Relaxed structures: C2/m Ga4GeO8(201) on F-43m BeS(110)

2 cells of Ga4GeO8(201) on 5 of BeS(110), with [010] along [1-1-2]; the film is strained by +2.5% and −1.9% in the plane and −0.4% along its normal. The learned potential PET-MAD placed the film on the substrate, for up to three pairs of terminations. DFT then relaxed up to 6 Å on each side of the interface, with the rest of the substrate held and the rest of the film rigid, and the same atoms of each slab alone.

The interface (55 Be, 48 Ga, 12 Ge, 96 O and 55 S atoms), relaxed in r2SCAN+rVV10:
266
Lattice="3.4399 4.8647 0 -10.3196 9.7294 0 0 0 51.84" pbc="T T F"
S -1.722 3.59 6.74
S 1.717 3.59 6.74
S -8.602 8.455 6.74
S -5.162 8.455 6.74
S -1.722 8.455 6.74
Be -3.442 4.526 7.231
Be -0.002 4.526 7.231
Be -6.882 9.39 7.231
Be -3.442 9.39 7.231
Be -6.882 14.255 7.231
S 0.002 1.22 8.548
Be -1.718 2.434 8.49
Be 1.722 2.434 8.49
S -3.438 6.085 8.548
S 0.002 6.085 8.548
Be -5.158 7.299 8.49
Be -1.718 7.299 8.49
S -6.878 10.949 8.548
S -3.438 10.949 8.548
Be -5.158 12.164 8.49
S -1.72 3.641 10.246
S 1.72 3.641 10.246
S -8.599 8.506 10.246
S -5.159 8.506 10.246
S -1.719 8.506 10.246
Be -3.439 4.861 10.277
Be 0.001 4.861 10.277
Be -6.879 9.726 10.277
Be -3.439 9.726 10.277
Be -6.879 14.591 10.277
S 0 1.216 11.97
Be -1.72 2.432 11.97
Be 1.72 2.432 11.97
S -3.44 6.081 11.97
S 0 6.081 11.97
Be -5.16 7.297 11.97
Be -1.72 7.297 11.97
S -6.88 10.946 11.97
S -3.44 10.946 11.97
Be -5.16 12.162 11.97
Be 0 0 13.69
S -1.72 3.648 13.69
S 1.72 3.648 13.69
Be -3.44 4.865 13.69
Be 0 4.865 13.69
S -8.6 8.513 13.69
S -5.16 8.513 13.69
S -1.72 8.513 13.69
Be -6.88 9.729 13.69
Be -3.44 9.729 13.69
S 0 1.216 15.409
Be -1.72 2.432 15.409
Be 1.72 2.432 15.409
S -3.44 6.081 15.409
S 0 6.081 15.409
Be -5.16 7.297 15.409
Be -1.72 7.297 15.409
S -6.88 10.946 15.409
S -3.44 10.946 15.409
Be -5.16 12.162 15.409
Be 0 0 17.129
S -1.72 3.648 17.129
S 1.72 3.648 17.129
Be -3.44 4.865 17.129
Be 0 4.865 17.129
S -8.6 8.513 17.129
S -5.16 8.513 17.129
S -1.72 8.513 17.129
Be -6.88 9.729 17.129
Be -3.44 9.729 17.129
S 0 1.216 18.849
Be -1.72 2.432 18.849
Be 1.72 2.432 18.849
S -3.44 6.081 18.849
S 0 6.081 18.849
Be -5.16 7.297 18.849
Be -1.72 7.297 18.849
S -6.88 10.946 18.849
S -3.44 10.946 18.849
Be -5.16 12.162 18.849
Be -3.432 4.822 20.507
S -5.174 8.512 20.509
Be -3.462 9.716 20.529
Be -0.011 0.016 20.57
S -1.714 3.641 20.592
S 1.732 3.638 20.617
Be 0.017 4.863 20.585
S -8.607 8.534 20.568
S -1.731 8.5 20.555
Be -6.884 9.758 20.618
Be -5.129 7.205 22.133
S -3.4 6.016 22.2
S -3.46 10.949 22.232
S -0.055 1.321 22.299
Be -1.779 2.452 22.336
S -0.02 6.086 22.309
Be -1.721 7.303 22.305
Be -5.185 12.156 22.286
Be 1.738 2.459 22.427
S -6.842 10.942 22.413
Be -3.546 4.606 23.639
Be -3.439 9.417 23.563
Be 3.292 4.755 23.717
S -4.98 8.214 23.822
S -8.664 8.738 23.817
S -1.751 8.464 24.049
Be -6.584 9.4 24.032
Be 0.022 5.024 24.137
S 1.643 3.681 24.166
S -1.832 3.682 24.258
O -0.112 5.947 25.392
O -6.492 9.434 25.629
O -4.744 11.573 25.715
Ga -8.328 8.74 26.146
O -0.796 1.239 26.182
Ga -2.357 2.346 26.264
Ga -6.578 11.255 26.424
O -8.372 10.712 26.527
O -5.449 6.648 26.726
O -3.741 9.09 26.735
O -6.648 13.122 26.695
Ga -0.977 5.297 26.872
O -2.504 6.306 27.086
O -0.677 8.679 27.069
Ge -5.57 8.633 27.204
Ge -3.848 11.051 27.189
Ga 0.611 1.91 27.306
Ga 2.393 4.553 27.326
O -1.285 3.57 27.532
Ga -2.354 8.104 27.529
Ga -4.144 5.586 27.561
O -7.304 8.094 27.647
O 0.522 5.95 27.818
O -5.627 10.431 27.818
O 1.412 3.277 28.333
O -0.172 0.773 28.577
O -4.943 8.132 28.837
O -3.24 10.601 28.836
Ga -1.363 3.584 29.467
O -4.051 5.603 29.467
O -2.319 8.047 29.456
Ga 0.368 6.038 29.67
O -1.281 5.342 29.958
Ga -5.702 6.854 29.998
Ga -3.99 9.288 29.984
O -2.939 2.929 30.074
O -8.392 10.825 30.144
O -6.7 13.213 30.131
Ge 0.071 0.588 30.349
Ge 1.767 3.035 30.311
O -0.075 2.589 30.409
O 1.64 4.957 30.477
O -7.181 7.999 30.625
Ga -2.739 6.475 30.678
Ga -1.008 8.908 30.682
O -5.442 10.417 30.673
Ga -7.103 9.772 31.005
Ga -5.383 12.204 31.005
O -4.384 7.728 31.166
O -2.664 10.16 31.166
O -3.395 5.101 31.889
O -1.675 7.534 31.889
O -10.016 10.144 32.135
O -8.296 12.577 32.135
O -7.307 9.951 32.86
O -5.587 12.383 32.86
Ga -4.59 7.904 33.022
Ga -2.87 10.336 33.022
Ga -8.948 11.202 33.305
Ga -7.228 13.635 33.305
O -6.231 7.25 33.434
O -4.511 9.683 33.434
O -3.021 2.969 33.522
O -1.301 5.402 33.522
Ge -3.163 4.922 33.697
Ge -1.443 7.355 33.697
O -3.303 6.879 33.874
O -1.583 9.311 33.874
O -0.095 2.597 33.959
O 1.625 5.029 33.959
Ga -7.696 8.375 34.09
Ga -5.976 10.808 34.09
Ga -1.735 1.942 34.375
Ga -0.015 4.375 34.375
O -9.336 9.628 34.536
O -7.616 12.06 34.536
O -6.627 9.434 35.259
O -4.907 11.866 35.259
O -2.928 4.747 35.505
O -1.208 7.18 35.505
O -1.94 2.122 36.23
O -0.22 4.554 36.23
Ga -9.542 9.804 36.392
Ga -7.822 12.236 36.392
Ga -1.86 5.805 36.675
Ga -0.14 8.238 36.675
O 0.857 1.853 36.804
O 2.577 4.286 36.804
O -6.253 7.302 36.892
O -4.533 9.734 36.892
Ge -6.395 9.255 37.067
Ge -4.675 11.687 37.067
O -8.256 8.779 37.243
O -6.536 11.211 37.243
O -3.327 6.929 37.328
O -1.607 9.361 37.328
Ga -0.609 2.978 37.46
Ga 1.111 5.411 37.46
Ga -4.968 6.275 37.744
Ga -3.248 8.707 37.744
O -2.248 4.231 37.906
O -0.528 6.663 37.906
O -1.259 1.604 38.628
O 0.46 4.037 38.628
O -6.16 9.08 38.874
O -4.441 11.512 38.874
O -5.172 6.454 39.599
O -3.452 8.886 39.599
Ga -2.455 4.407 39.761
Ga -0.735 6.839 39.761
O -2.394 6.193 40.117
Ga -6.786 7.682 40.051
O -0.674 8.626 40.117
Ga -5.066 10.114 40.051
O 0.785 1.948 40.242
O 2.505 4.381 40.242
O -8.325 8.839 40.341
O -6.605 11.272 40.341
Ge -1.059 1.461 40.475
Ge 0.661 3.893 40.475
O -1.186 3.402 40.639
O 0.534 5.834 40.639
Ga -8.195 10.573 40.735
Ga -6.475 13.005 40.735
Ga -3.829 7.3 40.808
Ga -2.109 9.732 40.808
O -5.565 8.608 41.35
O -3.845 11.041 41.35
O -4.631 6.036 41.962
O -2.911 8.469 41.962
O -0.775 1.246 42.286
O 0.945 3.678 42.286
O -8.021 10.448 42.59
O -6.301 12.881 42.59
O -2.254 6.127 43.041
O -0.534 8.559 43.041
Ga -5.495 8.588 43.254
Ga -3.775 11.02 43.254
Ga 0.218 2.332 43.575
Ga 1.938 4.765 43.575
Ge -3.987 5.532 43.62
Ge -2.267 7.964 43.62
Ga -8.754 9.142 43.627
Ga -7.034 11.574 43.627
O -7.204 7.982 43.824
O -5.484 10.414 43.824
O -4.151 7.561 44.064
O -2.431 9.993 44.064
O 0.23 0.406 44.422
O 1.95 2.838 44.422
O -1.118 3.38 44.383
O 0.602 5.812 44.383
Ga -2.989 2.941 44.514
Ga -1.269 5.373 44.514
O -3.073 4.881 45.11
O -1.353 7.313 45.11

The strained slab of C2/m Ga4GeO8(201) alone (48 Ga, 12 Ge and 96 O atoms), relaxed in r2SCAN+rVV10:
156
Lattice="3.4399 4.8647 0 -10.3196 9.7294 0 0 0 33.6" pbc="T T F"
O -6.494 9.307 7.074
O -4.774 11.74 7.074
Ga -8.304 8.817 7.664
Ga -6.584 11.25 7.664
O -1.2 1.621 7.77
O 0.52 4.054 7.77
O -8.449 10.805 7.803
O -6.729 13.237 7.803
O -5.423 6.629 8.119
O -3.703 9.061 8.12
O -2.366 6.207 8.378
O -0.646 8.639 8.377
Ga 0.531 2.124 8.609
Ga -2.539 2.615 8.562
Ga 2.251 4.556 8.609
Ga -0.819 5.048 8.562
Ge -5.584 8.658 8.567
Ge -3.864 11.091 8.567
Ga -4.078 5.6 8.931
Ga -2.358 8.032 8.931
O -7.319 8.065 9.141
O -5.599 10.497 9.141
O -1.543 3.735 9.597
O 0.177 6.167 9.597
O -0.184 0.77 9.892
O 1.535 3.202 9.893
O -4.942 8.152 10.22
O -3.222 10.584 10.22
O -4.005 5.58 10.834
O -2.285 8.012 10.834
Ga -5.733 6.879 11.377
Ga -4.013 9.312 11.377
Ga -1.369 3.611 11.454
Ga 0.351 6.043 11.454
O -8.377 10.776 11.541
O -6.657 13.209 11.541
Ge 0.094 0.556 11.702
Ge 1.815 2.988 11.702
O -2.962 2.914 11.84
O -1.242 5.347 11.84
O -0.029 2.503 11.938
O 1.691 4.934 11.938
Ga -2.779 6.5 12.134
O -7.17 7.985 12.067
Ga -1.059 8.932 12.133
O -5.45 10.417 12.067
Ga -7.112 9.772 12.421
Ga -5.392 12.204 12.421
O -4.393 7.728 12.583
O -2.673 10.16 12.583
O -3.404 5.101 13.305
O -1.684 7.534 13.305
O 0.295 0.415 13.551
O 2.015 2.847 13.551
O -7.317 9.951 14.276
O -5.597 12.383 14.276
Ga -4.599 7.904 14.438
Ga -2.879 10.336 14.438
Ga -8.957 11.202 14.722
Ga -7.237 13.635 14.722
O -3.03 2.969 14.938
O -1.31 5.402 14.938
O -6.24 7.25 14.85
O -4.52 9.683 14.85
Ge -3.172 4.922 15.113
Ge -1.452 7.355 15.113
O -3.313 6.879 15.29
O -1.593 9.311 15.29
O -0.104 2.597 15.375
O 1.616 5.029 15.375
Ga -7.705 8.375 15.506
Ga -5.985 10.808 15.506
Ga -1.744 1.942 15.791
Ga -0.024 4.375 15.791
O -9.345 9.628 15.952
O -7.625 12.06 15.952
O -6.636 9.434 16.675
O -4.916 11.866 16.675
O -2.938 4.747 16.921
O -1.217 7.18 16.921
O -1.949 2.122 17.646
O -0.229 4.554 17.646
Ga -9.552 9.804 17.808
Ga -7.832 12.236 17.808
Ga -1.869 5.805 18.091
Ga -0.149 8.238 18.091
O 0.848 1.854 18.22
O 2.568 4.286 18.22
O -6.262 7.302 18.308
O -4.542 9.734 18.308
Ge -6.404 9.255 18.483
Ge -4.684 11.687 18.483
O -3.336 6.929 18.745
O -8.265 8.779 18.66
O -1.616 9.361 18.745
O -6.545 11.211 18.66
Ga -0.618 2.978 18.876
Ga 1.102 5.411 18.876
Ga -4.977 6.275 19.16
Ga -3.257 8.707 19.16
O -2.258 4.231 19.322
O -0.538 6.663 19.322
O -1.269 1.604 20.045
O 0.451 4.037 20.045
O -6.17 9.08 20.291
O -4.45 11.512 20.291
O -5.181 6.454 21.015
O -3.462 8.886 21.015
Ga -2.464 4.407 21.178
Ga -0.744 6.839 21.178
O -2.403 6.193 21.534
Ga -6.795 7.682 21.467
O -0.683 8.626 21.534
Ga -5.075 10.114 21.467
O 0.776 1.948 21.658
O 2.496 4.381 21.658
O -8.334 8.839 21.757
O -6.614 11.272 21.757
Ge -1.068 1.461 21.891
Ge 0.652 3.893 21.891
O -1.195 3.402 22.055
O 0.525 5.834 22.055
Ga -3.838 7.3 22.224
Ga -2.119 9.732 22.224
Ga -8.204 10.573 22.151
Ga -6.484 13.005 22.151
O -5.574 8.608 22.767
O -3.854 11.041 22.767
O -4.64 6.036 23.379
O -2.92 8.469 23.379
O -0.784 1.246 23.702
O 0.936 3.678 23.702
O -8.03 10.448 24.006
O -6.31 12.881 24.006
O -2.263 6.127 24.457
O -0.543 8.559 24.457
Ga -5.504 8.588 24.67
Ga -3.784 11.02 24.67
Ga 0.209 2.332 24.991
Ga 1.929 4.765 24.991
Ge -3.996 5.532 25.036
Ge -2.276 7.964 25.036
Ga -8.763 9.142 25.044
Ga -7.043 11.574 25.044
O -7.214 7.982 25.24
O -5.494 10.414 25.24
O -4.161 7.561 25.48
O -2.441 9.993 25.48
O 0.22 0.406 25.838
O 1.94 2.838 25.838
O -1.128 3.38 25.799
O 0.592 5.812 25.799
Ga -2.998 2.941 25.93
Ga -1.278 5.373 25.93
O -3.083 4.881 26.526
O -1.363 7.313 26.526
